Relaxed surfaces of LiPbIn2 (P4/mmm)

Miller indices refer to the conventional cell with roughly a = 4.5 Å, c = 4.8 Å. A slab's termination, or an adsorbate's site, needn't be the most stable one. Unless it was free, the lattice is the bulk crystal's, which may come from another functional.

A (111) slab (12 In, 6 Li and 6 Pb atoms), relaxed in r2SCAN:
24
Lattice="6.3856 0 0 3.1928 5.7899 0 0 0 27.7373" pbc="T T F"
In 1.626 1.171 7.252
In 4.76 1.171 7.252
Pb 3.193 4.087 7.261
Li 6.386 4.033 7.426
Pb 6.386 2.156 9.941
In 4.795 5.13 9.898
In 7.976 5.13 9.898
Li 3.193 2.29 10.015
Li 6.386 0.488 12.549
In 4.816 3.424 12.542
In 7.955 3.424 12.542
Pb 3.193 0.544 12.616
Pb 3.193 4.501 15.121
In 1.57 1.621 15.196
In 4.816 1.621 15.196
Li 6.386 4.557 15.188
Li 3.193 2.755 17.722
Pb 6.386 2.889 17.796
In 4.783 5.705 17.839
In 7.988 5.705 17.839
Li 6.386 1.012 20.311
Pb 3.193 0.958 20.476
In 4.76 3.874 20.486
In 8.011 3.874 20.486

A (001) slab (6 In, 3 Li and 3 Pb atoms), relaxed in r2SCAN with the first 4 atoms held:
12
Lattice="4.5153 0 0 0 4.5153 0 0 0 26.4949" pbc="T T F"
Li 0 0 12.04
Pb 2.258 2.258 12.04
In 2.258 0 14.455
In 0 2.258 14.455
Pb 2.258 2.258 7.34
Li 0 0 7.562
In 2.258 0 9.618
In 0 2.258 9.618
Li 0 0 16.722
Pb 2.258 2.258 16.837
In 2.258 0 19.301
In 0 2.258 19.301

A (110) slab (10 In, 5 Li and 5 Pb atoms), relaxed in r2SCAN with the first 8 atoms held:
20
Lattice="4.83 0 0 0 6.3856 0 0 0 28.7876" pbc="T T F"
Li 0 0 11.999
Pb 0 3.193 11.999
In 2.415 1.596 13.596
In 2.415 4.789 13.596
Pb 0 0 15.192
Li 0 3.193 15.192
In 2.415 1.596 16.788
In 2.415 4.789 16.788
In 2.415 1.651 7.236
In 2.415 4.734 7.236
Pb 0 0 8.587
Li 0 3.193 8.915
In 2.415 1.554 10.411
In 2.415 4.832 10.411
Pb 0 3.193 18.247
Li 0 0 18.324
In 2.415 1.561 20
In 2.415 4.825 20
Li 0 3.193 21.207
Pb 0 0 21.452

A (112) slab (28 In, 14 Li and 14 Pb atoms), relaxed in r2SCAN:
56
Lattice="6.3856 0 0 0 16.013 0 0 0 27.9025" pbc="T T F"
In 1.598 0.299 7.356
In 4.787 0.299 7.356
Pb 3.193 2.935 8.273
Li 0 2.924 8.423
Pb 3.193 11.194 8.423
Li 0 11.231 8.625
In 1.576 13.793 9.028
In 4.809 13.793 9.028
In 1.57 5.657 9.107
In 4.816 5.657 9.107
Pb 0 8.366 10.156
Li 3.193 8.357 10.168
Pb 0 0.398 10.319
Li 3.193 0.389 10.314
In 1.605 3.145 11.115
In 4.78 3.145 11.115
In 1.598 11.073 11.141
In 4.787 11.073 11.141
Pb 3.193 13.781 11.943
Pb 3.193 5.826 11.963
Li 0 5.823 12.123
Li 0 13.773 12.073
In 1.601 8.542 12.988
In 4.785 8.542 12.988
In 1.629 0.535 13.06
In 4.757 0.535 13.06
Pb 0 3.281 13.951
Li 3.193 3.281 13.951
Pb 0 11.287 13.951
Li 3.193 11.287 13.951
In 1.629 6.027 14.842
In 4.757 6.027 14.842
In 1.601 14.033 14.915
In 4.785 14.033 14.915
Li 0 0.739 15.779
Li 0 8.802 15.83
Pb 3.193 0.736 15.94
Pb 3.193 8.794 15.96
In 1.605 3.416 16.787
In 4.78 3.416 16.787
In 1.598 11.502 16.761
In 4.787 11.502 16.761
Pb 0 6.164 17.584
Li 3.193 6.173 17.588
Pb 0 14.209 17.747
Li 3.193 14.218 17.735
In 1.57 0.905 18.795
In 4.816 0.905 18.795
In 1.576 8.782 18.874
In 4.809 8.782 18.874
Li 0 11.344 19.277
Li 0 3.638 19.48
Pb 3.193 11.381 19.479
Pb 3.193 3.627 19.629
In 1.598 6.263 20.546
In 4.787 6.263 20.546
